Relaxed structures from a DFT study of CH2CCH adsorbed on N/Ti-terminated TiN(100)

They can include metastable forms and reference structures, such as a clean host or a free molecule. Learned potentials proposed many of the starting structures, and made any amorphous part.

A slab (C3H3N48Ti48), relaxed in rev-vdW-DF2 with the first 48 atoms held:
102
Lattice="10.7848 0 0 -4.148 9.9552 0 0 0 22.5" pbc="T T F"
N 0.01 0 6
Ti 2.084 0.415 6
N 4.158 0.83 6
Ti 6.232 1.244 6
N 8.306 1.659 6
Ti -0.405 2.074 6
N 1.669 2.489 6
Ti 3.743 2.904 6
N 5.817 3.318 6
Ti 7.891 3.733 6
N -0.82 4.148 6
Ti 1.254 4.563 6
N 3.328 4.978 6
Ti 5.402 5.392 6
N 7.476 5.807 6
Ti -1.234 6.222 6
N 0.84 6.637 6
Ti 2.914 7.052 6
N 4.988 7.466 6
Ti 7.062 7.881 6
N -1.649 8.296 6
Ti 0.425 8.711 6
N 2.499 9.126 6
Ti 4.573 9.54 6
Ti 0.01 0 8.115
N 2.084 0.415 8.115
Ti 4.158 0.83 8.115
N 6.232 1.244 8.115
Ti 8.306 1.659 8.115
N -0.405 2.074 8.115
Ti 1.669 2.489 8.115
N 3.743 2.904 8.115
Ti 5.817 3.318 8.115
N 7.891 3.733 8.115
Ti -0.82 4.148 8.115
N 1.254 4.563 8.115
Ti 3.328 4.978 8.115
N 5.402 5.392 8.115
Ti 7.476 5.807 8.115
N -1.234 6.222 8.115
Ti 0.84 6.637 8.115
N 2.914 7.052 8.115
Ti 4.988 7.466 8.115
N 7.062 7.881 8.115
Ti -1.649 8.296 8.115
N 0.425 8.711 8.115
Ti 2.499 9.126 8.115
N 4.573 9.54 8.115
N 0.013 0.001 10.247
Ti 2.104 0.449 10.231
Ti 6.205 1.232 10.229
N 8.307 1.659 10.244
Ti -0.374 2.087 10.228
Ti 3.72 2.872 10.231
N 5.814 3.316 10.245
Ti 7.902 3.74 10.219
N -0.815 4.145 10.243
Ti 1.255 4.529 10.228
N 3.328 4.974 10.247
Ti 5.407 5.4 10.222
N 7.477 5.806 10.241
Ti -1.236 6.209 10.219
N 0.84 6.636 10.244
Ti 2.916 7.064 10.221
N 4.987 7.467 10.242
Ti 7.056 7.874 10.222
N -1.649 8.3 10.245
Ti 0.426 8.741 10.229
N 2.495 9.128 10.244
Ti 4.563 9.533 10.221
N 4.157 0.831 10.253
N 1.67 2.488 10.252
Ti 0.013 -0.001 12.237
Ti 8.308 1.658 12.229
Ti 5.823 3.32 12.23
Ti -0.819 4.148 12.239
Ti 3.33 4.975 12.237
Ti 7.477 5.807 12.237
Ti 0.841 6.635 12.229
Ti 4.986 7.468 12.238
Ti -1.649 8.289 12.23
Ti 2.495 9.128 12.24
N 2.072 0.387 12.331
N 3.764 2.925 12.332
Ti 4.144 0.839 12.358
N 6.242 1.251 12.377
N -0.417 2.07 12.376
Ti 1.662 2.494 12.4
N 7.892 3.733 12.384
N 1.254 4.575 12.376
N 5.403 5.393 12.387
N -1.234 6.222 12.384
N 2.912 7.052 12.384
N 7.061 7.881 12.387
N 0.423 8.699 12.377
N 4.572 9.542 12.384
C 1.847 2.367 14.659
C 4.027 0.918 14.822
C 2.895 1.67 14.864
H 4.985 1.391 15.062
H -0.185 9.807 15.062
H 1.178 2.811 15.393

A slab (C3H3N48Ti48), relaxed in rev-vdW-DF2 with the first 48 atoms held:
102
Lattice="10.7848 0 0 -4.148 9.9552 0 0 0 22.5" pbc="T T F"
N 0.01 0 6
Ti 2.084 0.415 6
N 4.158 0.83 6
Ti 6.232 1.244 6
N 8.306 1.659 6
Ti -0.405 2.074 6
N 1.669 2.489 6
Ti 3.743 2.904 6
N 5.817 3.318 6
Ti 7.891 3.733 6
N -0.82 4.148 6
Ti 1.254 4.563 6
N 3.328 4.978 6
Ti 5.402 5.392 6
N 7.476 5.807 6
Ti -1.234 6.222 6
N 0.84 6.637 6
Ti 2.914 7.052 6
N 4.988 7.466 6
Ti 7.062 7.881 6
N -1.649 8.296 6
Ti 0.425 8.711 6
N 2.499 9.126 6
Ti 4.573 9.54 6
Ti 0.01 0 8.115
N 2.084 0.415 8.115
Ti 4.158 0.83 8.115
N 6.232 1.244 8.115
Ti 8.306 1.659 8.115
N -0.405 2.074 8.115
Ti 1.669 2.489 8.115
N 3.743 2.904 8.115
Ti 5.817 3.318 8.115
N 7.891 3.733 8.115
Ti -0.82 4.148 8.115
N 1.254 4.563 8.115
Ti 3.328 4.978 8.115
N 5.402 5.392 8.115
Ti 7.476 5.807 8.115
N -1.234 6.222 8.115
Ti 0.84 6.637 8.115
N 2.914 7.052 8.115
Ti 4.988 7.466 8.115
N 7.062 7.881 8.115
Ti -1.649 8.296 8.115
N 0.425 8.711 8.115
Ti 2.499 9.126 8.115
N 4.573 9.54 8.115
Ti 2.081 0.404 10.223
N 4.158 0.825 10.242
Ti 6.233 1.248 10.219
N 8.306 1.658 10.245
Ti -0.407 2.071 10.224
N 1.668 2.491 10.244
Ti 3.744 2.907 10.219
N 5.816 3.322 10.242
Ti 7.889 3.737 10.225
N -0.82 4.15 10.25
Ti 1.248 4.589 10.229
N 3.328 4.976 10.239
Ti 5.399 5.404 10.23
N 7.48 5.811 10.25
Ti -1.214 6.23 10.233
Ti 2.902 7.047 10.195
Ti 7.057 7.88 10.233
N -1.649 8.292 10.249
Ti 0.426 8.684 10.227
N 2.498 9.128 10.239
Ti 4.579 9.528 10.232
N -4.139 9.952 10.247
N 0.84 6.637 10.261
N 4.986 7.466 10.258
Ti 4.159 0.832 12.232
Ti 8.304 1.659 12.237
Ti 1.669 2.486 12.233
Ti 5.813 3.318 12.235
Ti -0.816 4.156 12.245
Ti 3.325 4.969 12.233
Ti 7.468 5.811 12.243
N 2.925 7.055 12.217
Ti -1.639 8.29 12.246
Ti 2.492 9.133 12.232
Ti -4.14 9.947 12.244
Ti 4.953 7.46 12.317
N 2.083 0.413 12.385
N 6.229 1.248 12.383
N -0.406 2.074 12.388
N 3.74 2.9 12.382
N 7.892 3.735 12.387
N 1.258 4.548 12.371
N 5.399 5.384 12.384
N -1.23 6.222 12.399
Ti 0.887 6.645 12.406
N 7.061 7.88 12.395
N 0.424 8.725 12.37
N 4.564 9.546 12.386
C 1.638 6.79 14.608
C 2.878 7.034 14.877
C 4.199 7.296 14.959
H 4.904 6.487 15.177
H 4.542 8.31 15.186
H 0.906 6.641 15.412
